Relaxed structures from a DFT study of Hf on Al's site next to interstitial H in Al2O3 (R-3c)

They can include metastable forms, forms that only their symmetry keeps from distorting, and reference structures, such as a clean host or a free molecule. Many lattices were held, and may come from another functional. Learned potentials proposed many of the starting structures, and made any amorphous part.

A supercell with the defect (31 Al, 1 H, 1 Hf and 48 O atoms), relaxed in r2SCAN:
81
Lattice="4.7596 8.2438 0 9.5191 0 0 4.7596 -2.7479 -8.6642" pbc="T T T"
Al 9.519 -0.004 -8.411
Al 14.275 0.002 -8.411
Al 11.898 4.122 -8.426
Al 16.661 4.124 -8.411
O 5.695 -1.366 -7.587
O 10.439 -1.369 -7.558
O 7.866 -0.105 -7.582
O 12.631 -0.113 -7.557
O 10.233 1.495 -7.587
O 15.012 1.485 -7.582
O 8.056 2.744 -7.583
O 12.821 2.749 -7.596
O 10.248 4.009 -7.596
O 15.007 3.994 -7.587
O 12.626 5.609 -7.596
O 17.383 5.606 -7.557
Al 11.892 1.375 -6.766
Al 9.522 5.501 -6.766
Al 14.281 5.49 -6.766
Al 7.139 1.374 -6.739
Al 7.138 -1.374 -6.272
Al 9.52 2.747 -6.272
Al 14.279 2.749 -6.272
Al 11.899 -1.374 -6.102
O 4.141 -1.479 -5.457
O 11.109 0.202 -5.457
O 15.689 5.398 -5.456
O 8.78 -1.493 -5.441
O 6.425 0.114 -5.418
O 8.587 1.386 -5.417
O 13.357 1.386 -5.44
O 6.406 2.621 -5.418
O 11.17 2.663 -5.429
O 8.801 4.227 -5.441
O 13.527 4.219 -5.429
O 11.002 5.483 -5.429
Al 4.79 0.036 -4.584
Al 9.472 0.009 -4.584
Al 7.155 4.077 -4.584
Al 11.899 4.122 -4.579
H 11.901 -1.371 -4.335
Al 7.139 1.374 -4.091
Al 11.889 1.442 -4.14
Al 9.583 5.47 -4.14
Al 14.225 5.453 -4.14
O 12.638 2.887 -3.261
O 10.457 4.1 -3.262
O 12.6 5.382 -3.261
O 8.008 0.023 -3.234
O 3.417 0.224 -3.236
O 10.252 1.241 -3.243
O 5.532 1.297 -3.234
O 7.874 2.804 -3.235
O 5.698 4.137 -3.243
O 8.003 5.172 -3.238
O 10.226 6.991 -3.243
O 14.756 6.972 -3.238
Hf 7.139 6.869 -2.61
Al 9.532 2.741 -2.402
Al 4.758 2.762 -2.402
Al 11.886 6.862 -2.402
Al 9.436 0.025 -1.896
Al 4.822 0.06 -1.896
Al 7.16 4.037 -1.896
Al 11.899 4.122 -1.935
O 1.59 -0.083 -1.052
O 6.429 -0.106 -1.055
O 4.037 1.506 -1.063
O 8.775 1.498 -1.055
O 6.214 2.729 -1.054
O 10.981 2.749 -1.092
O 4.029 4.012 -1.093
O 8.805 3.994 -1.063
O 6.415 5.539 -1.052
O 11.168 5.604 -1.093
O 8.654 6.908 -1.053
O 13.337 6.865 -1.062
Al 2.374 1.387 -0.238
Al 7.139 1.374 -0.16
Al 4.75 5.485 -0.237
Al 9.533 5.494 -0.238

A supercell with the defect (31 Al, 1 H, 1 Hf and 48 O atoms), relaxed in HSE06:
81
Lattice="4.7596 8.2438 0 9.5191 0 0 4.7596 -2.7479 -8.6642" pbc="T T T"
Al 9.518 -0.004 -8.41
Al 14.275 0.003 -8.41
Al 11.898 4.122 -8.423
Al 16.662 4.124 -8.41
O 5.695 -1.366 -7.588
O 10.439 -1.369 -7.558
O 7.865 -0.106 -7.582
O 12.631 -0.113 -7.557
O 10.233 1.495 -7.588
O 15.012 1.486 -7.582
O 8.057 2.743 -7.583
O 12.821 2.749 -7.596
O 10.248 4.009 -7.595
O 15.007 3.994 -7.587
O 12.625 5.609 -7.596
O 17.382 5.606 -7.557
Al 11.892 1.375 -6.767
Al 9.522 5.501 -6.767
Al 14.281 5.491 -6.767
Al 7.139 1.374 -6.739
Al 7.138 -1.374 -6.27
Al 9.52 2.747 -6.27
Al 14.279 2.749 -6.271
Al 11.899 -1.374 -6.102
O 4.139 -1.48 -5.457
O 11.11 0.201 -5.458
O 15.689 5.4 -5.456
O 8.78 -1.493 -5.44
O 6.425 0.115 -5.417
O 8.587 1.385 -5.417
O 13.357 1.386 -5.44
O 6.407 2.622 -5.417
O 11.17 2.662 -5.429
O 8.801 4.227 -5.441
O 13.528 4.22 -5.429
O 11.001 5.483 -5.428
Al 4.789 0.035 -4.584
Al 9.473 0.009 -4.585
Al 7.155 4.079 -4.585
Al 11.899 4.122 -4.58
H 2.382 -1.372 -4.331
Al 7.139 1.374 -4.089
Al 11.889 1.442 -4.139
Al 9.583 5.47 -4.139
Al 14.225 5.454 -4.139
O 12.637 2.887 -3.261
O 10.458 4.1 -3.262
O 12.6 5.381 -3.261
O 8.009 0.022 -3.234
O 3.416 0.222 -3.235
O 10.251 1.241 -3.244
O 5.532 1.297 -3.234
O 7.874 2.805 -3.234
O 5.698 4.136 -3.243
O 8.001 5.174 -3.236
O 10.226 6.991 -3.244
O 14.759 6.972 -3.237
Hf 7.139 6.869 -2.608
Al 9.532 2.742 -2.404
Al 4.758 2.763 -2.404
Al 11.886 6.862 -2.404
Al 9.434 0.025 -1.895
Al 4.823 0.061 -1.894
Al 7.16 4.036 -1.894
Al 11.899 4.122 -1.934
O 1.591 -0.084 -1.053
O 6.43 -0.106 -1.055
O 4.037 1.506 -1.062
O 8.775 1.499 -1.055
O 6.214 2.728 -1.055
O 10.981 2.748 -1.093
O 4.029 4.012 -1.093
O 8.806 3.994 -1.063
O 6.416 5.541 -1.053
O 11.169 5.604 -1.093
O 8.653 6.908 -1.054
O 13.337 6.865 -1.062
Al 2.373 1.387 -0.239
Al 7.139 1.374 -0.161
Al 4.751 5.484 -0.239
Al 9.534 5.495 -0.239

A supercell with the defect (31 Al, 1 H, 1 Hf and 48 O atoms), relaxed in PBEsol:
81
Lattice="4.7596 8.2438 0 9.5191 0 0 4.7596 -2.7479 -8.6642" pbc="T T T"
Al 9.518 -0.004 -8.409
Al 14.275 0.002 -8.409
Al 11.898 4.122 -8.425
Al 16.661 4.124 -8.409
O 5.696 -1.366 -7.589
O 10.441 -1.369 -7.556
O 7.865 -0.106 -7.581
O 12.631 -0.115 -7.555
O 10.231 1.497 -7.588
O 15.012 1.486 -7.582
O 8.057 2.744 -7.582
O 12.823 2.749 -7.597
O 10.247 4.008 -7.596
O 15.006 3.992 -7.588
O 12.625 5.61 -7.596
O 17.381 5.608 -7.555
Al 11.891 1.377 -6.769
Al 9.524 5.501 -6.769
Al 14.28 5.489 -6.768
Al 7.139 1.374 -6.741
Al 7.138 -1.374 -6.27
Al 9.519 2.748 -6.269
Al 14.279 2.748 -6.27
Al 11.899 -1.374 -6.108
O 4.144 -1.478 -5.46
O 11.106 0.204 -5.46
O 15.689 5.395 -5.459
O 8.782 -1.495 -5.439
O 6.426 0.115 -5.417
O 8.586 1.387 -5.417
O 13.354 1.384 -5.439
O 6.406 2.62 -5.417
O 11.17 2.662 -5.431
O 8.801 4.231 -5.44
O 13.527 4.219 -5.431
O 11.001 5.483 -5.431
Al 4.788 0.036 -4.585
Al 9.473 0.008 -4.586
Al 7.156 4.079 -4.585
Al 11.899 4.122 -4.581
H 11.902 -1.37 -4.34
Al 7.138 1.374 -4.092
Al 11.886 1.439 -4.138
Al 9.582 5.475 -4.139
Al 14.229 5.452 -4.138
O 12.636 2.886 -3.262
O 10.458 4.101 -3.262
O 12.601 5.381 -3.261
O 8.011 0.022 -3.235
O 3.414 0.224 -3.229
O 10.25 1.238 -3.242
O 5.53 1.295 -3.235
O 7.873 2.807 -3.235
O 5.701 4.137 -3.242
O 8.004 5.174 -3.231
O 10.224 6.993 -3.243
O 14.758 6.97 -3.232
Hf 7.139 6.869 -2.604
Al 9.531 2.743 -2.405
Al 4.758 2.761 -2.405
Al 11.888 6.862 -2.405
Al 9.437 0.025 -1.893
Al 4.822 0.058 -1.893
Al 7.158 4.038 -1.893
Al 11.899 4.122 -1.933
O 1.59 -0.086 -1.051
O 6.432 -0.108 -1.056
O 4.037 1.506 -1.062
O 8.775 1.501 -1.056
O 6.212 2.727 -1.055
O 10.979 2.749 -1.092
O 4.03 4.01 -1.093
O 8.806 3.994 -1.062
O 6.418 5.541 -1.051
O 11.169 5.606 -1.093
O 8.652 6.91 -1.052
O 13.336 6.865 -1.062
Al 2.374 1.387 -0.24
Al 7.139 1.374 -0.164
Al 4.75 5.485 -0.24
Al 9.533 5.494 -0.24

A supercell with the defect (31 Al, 1 H, 1 Hf and 48 O atoms), relaxed in RPBE:
81
Lattice="4.7596 8.2438 0 9.5191 0 0 4.7596 -2.7479 -8.6642" pbc="T T T"
Al 9.518 -0.004 -8.408
Al 14.275 0.002 -8.409
Al 11.899 4.122 -8.426
Al 16.662 4.124 -8.408
O 5.693 -1.365 -7.589
O 10.437 -1.368 -7.555
O 7.867 -0.102 -7.581
O 12.633 -0.112 -7.554
O 10.233 1.493 -7.588
O 15.014 1.483 -7.582
O 8.053 2.743 -7.582
O 12.819 2.75 -7.597
O 10.249 4.011 -7.596
O 15.009 3.996 -7.588
O 12.627 5.607 -7.597
O 17.382 5.604 -7.554
Al 11.892 1.376 -6.77
Al 9.523 5.5 -6.77
Al 14.28 5.49 -6.769
Al 7.139 1.374 -6.74
Al 7.138 -1.373 -6.27
Al 9.519 2.747 -6.27
Al 14.279 2.748 -6.271
Al 11.899 -1.374 -6.1
O 4.144 -1.474 -5.459
O 11.103 0.202 -5.46
O 15.692 5.393 -5.458
O 8.78 -1.491 -5.441
O 6.425 0.111 -5.417
O 8.59 1.387 -5.416
O 13.358 1.385 -5.441
O 6.404 2.623 -5.417
O 11.168 2.666 -5.431
O 8.799 4.227 -5.441
O 13.525 4.215 -5.432
O 11.006 5.483 -5.431
Al 4.788 0.037 -4.585
Al 9.472 0.007 -4.585
Al 7.157 4.078 -4.585
Al 11.899 4.122 -4.58
H 11.902 -1.37 -4.344
Al 7.139 1.374 -4.092
Al 11.885 1.442 -4.14
Al 14.227 5.449 -4.14
Al 9.585 5.474 -4.14
O 12.639 2.884 -3.262
O 10.455 4.099 -3.263
O 12.601 5.384 -3.262
O 8.006 0.022 -3.234
O 3.413 0.231 -3.231
O 10.253 1.24 -3.242
O 5.533 1.3 -3.234
O 7.876 2.802 -3.234
O 5.698 4.138 -3.241
O 8.011 5.172 -3.232
O 10.225 6.99 -3.242
O 14.752 6.965 -3.234
Hf 7.139 6.869 -2.612
Al 9.532 2.742 -2.405
Al 4.758 2.762 -2.404
Al 11.887 6.862 -2.405
Al 9.435 0.026 -1.892
Al 4.823 0.06 -1.892
Al 7.159 4.036 -1.891
Al 11.899 4.122 -1.933
O 6.431 -0.104 -1.054
O 4.035 1.503 -1.061
O 8.773 1.498 -1.054
O 6.216 2.726 -1.054
O 10.984 2.748 -1.093
O 4.028 4.014 -1.093
O 8.804 3.997 -1.061
O 11.167 5.602 -1.093
O 8.657 6.911 -1.051
O 13.34 6.864 -1.061
O 1.586 -0.082 -1.05
O 6.416 5.536 -1.05
Al 2.374 1.387 -0.24
Al 7.139 1.374 -0.16
Al 4.751 5.485 -0.24
Al 9.533 5.494 -0.24
